Relaxed surfaces of SiGe3Al4Cu12S20 (P1)

Miller indices refer to the conventional cell with roughly a = 8.2 Å, b = 8.4 Å, c = 10.5 Å, alpha = 89.9°, beta = 90.0°, gamma = 90.5°. A slab's termination, or an adsorbate's site, needn't be the most stable one. Unless it was free, the lattice is the bulk crystal's, which may come from another functional.

A (01-1) slab (8 Al, 24 Cu, 6 Ge, 40 S and 2 Si atoms), relaxed in r2SCAN with the first 29 atoms held:
80
Lattice="8.2375 0 0 0.088 13.4734 0 0 0 26.9335" pbc="T T F"
S 7.34 1.02 11.246
Cu 0.719 2.633 11.453
S 6.519 10.903 11.548
Ge 8.24 12.398 11.674
S 5.733 7.236 11.938
Cu 7.359 8.837 12.051
S 4.822 3.591 12.2
Cu 6.51 5.164 12.417
S 3.988 0.037 12.58
Al 5.623 1.494 12.69
S 3.262 9.819 12.881
Cu 4.882 11.447 13.083
S 2.356 6.237 13.162
Ge 4.081 7.724 13.312
S 1.473 2.61 13.622
Cu 3.174 4.166 13.711
S 0.765 12.387 13.828
Cu 2.315 0.531 14.054
S 8.153 8.799 14.182
Al 1.533 10.272 14.32
S 7.377 5.059 14.558
Cu 0.738 6.747 14.718
S 6.509 1.623 14.827
Si 8.148 3.054 14.96
S 5.724 11.397 15.197
Cu 7.376 12.974 15.347
S 4.85 7.703 15.464
Cu 6.503 9.323 15.664
S 3.982 4.135 15.83
S 1.319 7.755 6.916
S 0.758 4.084 7.081
S 8.186 0.486 7.505
Cu 1.899 5.799 7.891
S 7.428 10.229 7.935
Cu 2.931 8.661 7.955
Al 1.025 2.245 8.171
S 6.554 6.784 8.238
Si 8.094 8.205 8.396
Cu 0.426 12.033 8.501
S 5.669 3.139 8.561
Cu 7.436 4.668 8.664
S 4.934 12.919 8.718
Cu 6.471 1.036 8.909
Al 5.769 10.981 9.31
S 4.196 9.396 9.472
S 3.301 5.697 9.623
Cu 5.033 7.314 9.779
S 2.41 2.033 9.981
Ge 4.11 3.574 10
S 1.703 11.94 10.321
Cu 3.5 13.378 10.358
S 0.711 8.246 10.471
Cu 2.363 9.824 10.726
S 8.13 4.669 10.901
Al 1.517 6.159 11.001
Al 5.645 5.597 15.985
S 3.167 0.55 16.157
S 2.415 10.298 16.429
Cu 4.88 2.13 16.542
Ge 4.033 11.916 16.53
S 1.577 6.695 16.859
S 0.664 3.081 16.982
Cu 3.298 8.196 17.222
Cu 0.512 10.892 17.377
S 8.116 12.982 17.544
Al 1.417 0.984 17.61
Cu 2.631 4.736 17.564
S 7.399 9.201 17.831
Cu 6.983 3.635 17.995
S 6.466 5.781 18.073
Cu 6.034 0 18.363
Al 5.349 9.642 18.513
Ge 0.213 7.114 18.677
S 4.68 11.805 18.679
S 5.639 2.114 18.772
Cu 4.531 6.316 19.042
Ge 3.577 2.9 19.101
S 3.87 8.394 19.431
S 2.195 1.301 19.665
S 3.035 4.868 19.806

A (01-1) slab (8 Al, 24 Cu, 6 Ge, 40 S and 2 Si atoms), relaxed in r2SCAN with the first 30 atoms held:
80
Lattice="8.2375 0 0 0.088 13.4734 0 0 0 26.98" pbc="T T F"
Al 5.703 2.533 11.086
S 3.372 10.911 11.294
Cu 5.005 12.525 11.504
S 2.448 7.307 11.6
Ge 4.165 8.807 11.722
S 1.645 3.668 11.967
Cu 3.304 5.238 12.126
S 0.814 13.465 12.148
Cu 2.412 1.599 12.437
S 8.241 9.896 12.607
Al 1.621 11.369 12.697
S 7.426 6.23 12.931
Cu 0.805 7.843 13.137
S 6.517 2.639 13.232
Ge 8.239 4.135 13.358
S 5.819 12.446 13.622
Cu 7.357 0.573 13.735
S 4.909 8.801 13.884
Cu 6.596 10.374 14.101
S 4.075 5.247 14.264
Al 5.71 6.704 14.374
S 3.26 1.555 14.566
Cu 4.881 3.184 14.767
S 2.442 11.447 14.846
Ge 4.168 12.934 14.996
S 1.559 7.82 15.306
Cu 3.26 9.376 15.395
S 0.763 4.123 15.512
Cu 2.402 5.741 15.738
S 8.151 0.536 15.867
S 5.579 4.12 6.887
S 4.911 0.525 7.157
S 4.184 10.427 7.596
Cu 6.143 2.205 7.92
S 3.333 6.722 7.927
Cu 7.161 5.002 7.976
S 2.399 3.116 8.231
Al 5.295 12.166 8.246
Ge 4.012 4.599 8.403
Cu 4.571 8.479 8.555
Cu 3.318 1.057 8.721
S 0.846 9.33 8.749
S 1.583 13.033 8.672
Cu 2.45 10.924 9.006
Al 1.691 7.399 9.354
S 0.127 5.797 9.516
S 7.486 2.001 9.716
Cu 0.946 3.696 9.809
S 6.73 11.975 10.023
Si 0.111 13.447 10.063
S 5.865 8.351 10.367
Cu 7.666 9.781 10.397
S 4.911 4.628 10.575
Cu 6.532 6.23 10.775
S 4.053 1.07 10.949
Al 1.556 2.016 16.032
S 7.429 10.319 16.226
S 6.632 6.782 16.471
Si 8.191 8.312 16.597
Cu 0.883 11.976 16.557
S 5.746 3.102 16.901
S 4.968 12.954 17.116
Cu 7.472 4.603 17.26
Cu 4.696 7.314 17.427
Cu 6.757 1.106 17.601
S 4.033 9.392 17.582
Al 5.687 10.832 17.688
S 3.348 5.625 17.884
Cu 2.943 0.045 18.069
S 2.4 2.188 18.113
Cu 2.024 9.894 18.348
Al 1.266 6.044 18.478
S 0.572 8.216 18.639
Ge 4.382 3.526 18.717
S 1.647 12.001 18.786
Cu 0.463 2.732 19.079
Ge 7.829 12.781 19.147
S 8.046 4.816 19.461
S 6.482 11.157 19.736
S 7.211 1.28 19.843

A (1-10) slab (8 Al, 24 Cu, 6 Ge, 40 S and 2 Si atoms), relaxed in r2SCAN with the first 28 atoms held:
80
Lattice="10.5458 0 0 -0.0104 11.6839 0 0 0 25.9724" pbc="T T F"
S 3.896 1.742 11.228
S 9.219 1.655 11.194
S 1.245 7.573 11.247
S 6.532 7.586 11.225
Cu 5.191 3.542 11.811
Cu 10.467 3.509 11.789
Cu 2.523 9.391 11.783
Cu 7.82 9.392 11.8
S 1.163 11.146 12.316
S 9.141 5.242 12.392
S 3.856 5.271 12.407
S 6.491 11.113 12.404
Cu 2.503 1.216 12.972
Cu 7.797 1.202 12.984
Cu 10.395 7.035 13.001
Cu 5.13 7.068 12.982
S 1.224 2.987 13.577
S 6.521 2.99 13.576
S 3.826 8.831 13.573
S 9.142 8.835 13.568
Cu 2.527 4.737 14.192
Cu 7.816 4.757 14.189
Cu 5.162 10.565 14.186
Cu 10.435 10.603 14.161
S 3.878 0.694 14.757
S 9.163 0.719 14.772
S 1.187 6.517 14.838
S 6.51 6.545 14.757
S 9.136 2.843 7.522
S 3.549 2.967 7.469
S 6.449 8.68 7.496
S 0.945 8.865 7.486
Cu 5.176 1.701 7.917
Cu 2.554 7.585 7.938
Cu 4.938 4.256 8.659
Cu 10.099 4.43 8.682
Cu 7.577 10.12 8.676
Cu 2.23 10.217 8.733
S 9.12 6.47 8.85
S 6.656 0.545 8.916
S 1.166 0.566 8.928
S 4.008 6.384 8.925
Al 8.074 2.382 9.293
Al 5.423 8.232 9.294
Al 2.603 2.299 9.36
Al -0.005 8.176 9.365
S 1.299 4.091 10.035
S 6.638 4.058 10.072
S 3.977 9.909 10.056
S 9.289 9.996 10.098
Si 0.008 0.027 10.64
Ge 7.927 5.877 10.64
Ge 5.27 0.008 10.668
Ge 2.614 5.836 10.678
Al 5.319 2.404 15.306
Al 0.017 2.458 15.307
Al 2.651 8.24 15.328
Al 7.918 8.274 15.271
S 3.971 4.198 15.897
S 9.297 4.29 15.934
S 6.59 10.034 15.922
S 1.34 10.07 15.889
Ge 2.76 0.067 16.626
Ge 7.862 0.149 16.578
Si 0.081 5.928 16.604
Ge 5.219 5.989 16.574
S 1.362 1.886 17.121
S 9.309 7.676 17.056
S 6.509 1.849 17.18
Cu 7.541 3.858 17.226
Cu 2.237 3.963 17.242
S 3.832 7.65 17.194
Cu 4.847 9.627 17.231
Cu 10.215 9.797 17.296
Cu 10.43 0.722 18.105
Cu 7.833 6.531 18.07
S 1.064 5.484 18.328
S 6.21 5.241 18.432
S 3.819 11.229 18.381
S 8.814 11.086 18.465

A (120) slab (12 Al, 36 Cu, 9 Ge, 60 S and 3 Si atoms), relaxed in r2SCAN with the first 40 atoms held:
120
Lattice="10.5458 0 0 -0.0146 18.5565 0 0 0 23.545" pbc="T T F"
Cu 7.827 5.436 10.849
S 9.268 7.267 10.786
S 3.875 18.399 10.839
S 9.16 18.406 10.811
Ge 2.638 1.752 10.867
Ge 7.916 1.753 10.869
S 3.866 3.581 10.892
S 9.152 3.576 10.924
Cu 2.537 5.444 10.867
S 3.941 7.269 10.864
Cu 2.532 9.104 10.864
Cu 7.829 9.12 10.858
S 3.835 10.98 10.862
S 9.151 10.973 10.86
Al 2.625 12.809 10.868
Al 7.937 12.797 10.879
S 3.893 14.718 10.896
Cu 2.5 16.539 10.876
Cu 7.794 16.555 10.886
S 9.216 14.712 10.989
S 1.299 1.65 12.717
S 6.595 1.672 12.733
Cu 5.201 3.531 12.72
S 1.235 5.382 12.721
S 6.532 5.38 12.718
Al 0.024 7.207 12.697
Al 5.292 7.188 12.728
Cu 5.139 10.943 12.721
Cu 10.404 10.972 12.747
S 6.519 12.794 12.688
S 1.196 12.879 12.691
Si -0.008 14.696 12.73
Ge 5.269 14.705 12.724
S 1.171 16.439 12.745
Cu 5.17 18.398 12.74
Cu 10.442 18.362 12.712
Cu 10.478 3.52 12.758
S 1.254 9.137 12.759
S 6.541 9.113 12.753
S 6.499 16.533 12.751
S 3.824 3.626 6.814
S 9.167 3.611 6.827
S 3.895 10.974 6.775
S 9.203 10.993 6.759
S 3.928 14.723 6.894
S 9.206 14.741 6.929
S 9.268 18.432 7.034
S 4.012 18.424 7.059
S 3.942 7.302 7.256
S 9.276 7.304 7.33
Cu 2.978 1.733 7.621
Cu 8.246 1.747 7.628
Cu 2.886 9.256 7.72
Cu 8.201 9.286 7.734
Ge 3.269 12.844 7.731
Ge 8.559 12.848 7.739
Cu 2.955 16.562 7.683
Cu 8.216 16.584 7.693
Al 3.011 5.329 7.814
Al 8.35 5.301 7.845
Cu 4.883 3.581 8.84
Cu 4.855 11.093 8.845
Cu 10.147 11.074 8.835
Cu 10.179 3.572 8.876
Cu 5.045 14.666 8.875
Cu 10.33 14.676 8.906
Al 5.207 18.359 8.889
Al 10.475 18.371 8.857
S 1.226 1.777 9.048
S 6.437 5.398 9.023
S 1.122 5.489 9.046
Si 0.019 7.386 9.038
Ge 5.308 7.399 9.037
S 1.109 9.179 9.039
S 6.433 9.283 9.035
S 1.368 12.841 8.976
S 6.666 12.853 8.994
S 1.171 16.521 9.029
S 6.447 16.503 9.05
S 6.498 1.774 9.058
S 3.827 7.131 14.53
S 9.127 7.211 14.478
S 9.304 14.628 14.489
S 9.056 18.308 14.525
Al 2.739 1.616 14.557
S 3.935 3.512 14.594
S 9.127 3.593 14.632
S 3.809 10.964 14.568
S 9.109 10.994 14.602
S 3.97 14.614 14.568
S 3.81 18.262 14.583
Al 7.874 1.593 14.687
Cu 7.625 5.418 14.73
Ge 2.601 9.091 14.667
Ge 7.875 9.144 14.66
Cu 2.422 12.817 14.749
Cu 7.692 12.822 14.719
Cu 2.267 5.101 14.751
Cu 2.314 16.49 14.754
Cu 7.552 16.564 14.759
Si 0.454 3.608 15.645
Cu 5.595 7.076 15.923
Cu 0.288 7.171 15.912
Cu 5.57 10.914 15.911
Cu 0.331 10.952 15.938
Cu 0.255 18.276 15.869
Cu 5.576 18.302 15.944
Al 5.774 14.634 16.003
Al 0.531 14.697 15.968
S 1.231 1.748 16.287
S 6.642 9.005 16.447
S 6.602 1.664 16.489
S 1.388 9.026 16.479
S 6.538 5.248 16.67
S 1.068 5.259 16.725
S 6.577 12.743 16.678
S 1.289 12.804 16.698
Ge 5.069 3.496 16.824
S 6.573 16.485 16.779
S 1.3 16.557 16.777

A (101) slab (8 Al, 24 Cu, 6 Ge, 40 S and 2 Si atoms), relaxed in r2SCAN with the first 29 atoms held:
80
Lattice="8.3713 0 0 0.0997 13.3824 0 0 0 26.9693" pbc="T T F"
S 8.359 4.71 11.267
Cu 6.689 6.239 11.413
S 0.769 1.122 11.583
Al 7.535 2.752 11.803
S 1.704 10.937 11.959
Ge 8.39 12.466 12.164
S 2.523 7.261 12.299
Cu 0.858 8.824 12.377
S 3.364 3.66 12.603
Cu 1.666 5.162 12.72
S 4.123 0.1 12.902
Cu 2.44 1.622 13.062
S 5.015 9.886 13.211
Al 3.398 11.516 13.408
S 5.847 6.325 13.561
Ge 4.159 7.85 13.787
S 6.753 2.684 13.971
Cu 5.021 4.214 14.044
S 7.575 12.429 14.211
Cu 5.811 0.586 14.349
S 8.365 8.827 14.491
Cu 6.705 10.367 14.694
S 0.74 5.191 14.859
Al 7.528 6.874 15.029
S 1.543 1.776 15.208
Si 8.308 3.239 15.403
S 2.536 11.442 15.533
Cu 0.852 12.992 15.646
S 3.341 7.812 15.832
S 5.945 11.443 7.195
S 6.907 7.739 7.481
S 7.426 3.858 7.738
Ge 4.954 0.088 7.864
S 0.072 0.441 7.922
Cu 5.592 9.428 8.065
Cu 6.469 5.697 8.271
S 0.885 10.164 8.319
Cu 6.745 1.829 8.395
Al 7.741 11.851 8.482
S 1.59 6.774 8.729
S 2.535 3.155 8.942
Si 8.39 8.261 8.897
Cu 0.669 4.526 9.069
Cu 1.698 1.093 9.346
S 3.392 12.88 9.296
S 4.152 9.302 9.717
Cu 2.519 10.848 9.763
S 4.952 5.724 9.964
Al 3.283 7.314 10.113
S 5.775 2.175 10.436
Ge 3.999 3.682 10.471
Cu 4.943 0.015 10.737
S 6.803 11.876 10.666
S 7.622 8.275 10.903
Cu 5.923 9.776 11.051
Cu 1.625 9.348 16.016
S 4.134 4.203 16.12
S 4.822 0.675 16.423
Cu 2.46 5.728 16.358
Al 3.181 2.32 16.825
S 5.771 10.366 16.778
S 6.68 6.783 17.113
Ge 4.175 12.011 17.055
Cu 6.792 1.126 17.25
S 7.452 3.25 17.332
Al 7.833 10.922 17.434
Cu 4.922 8.238 17.457
Cu 5.629 4.818 17.741
S 8.349 12.986 17.866
S 0.753 9.299 18.159
Cu 1.038 3.719 18.332
S 1.565 5.876 18.481
Cu 1.897 0.077 18.667
S 2.486 2.18 18.901
Cu 2.79 9.734 18.914
Ge 8.029 7.277 19.028
S 3.469 11.861 19.096
Al 3.661 6.234 19.298
S 4.282 8.295 19.637
S 4.92 4.578 19.814
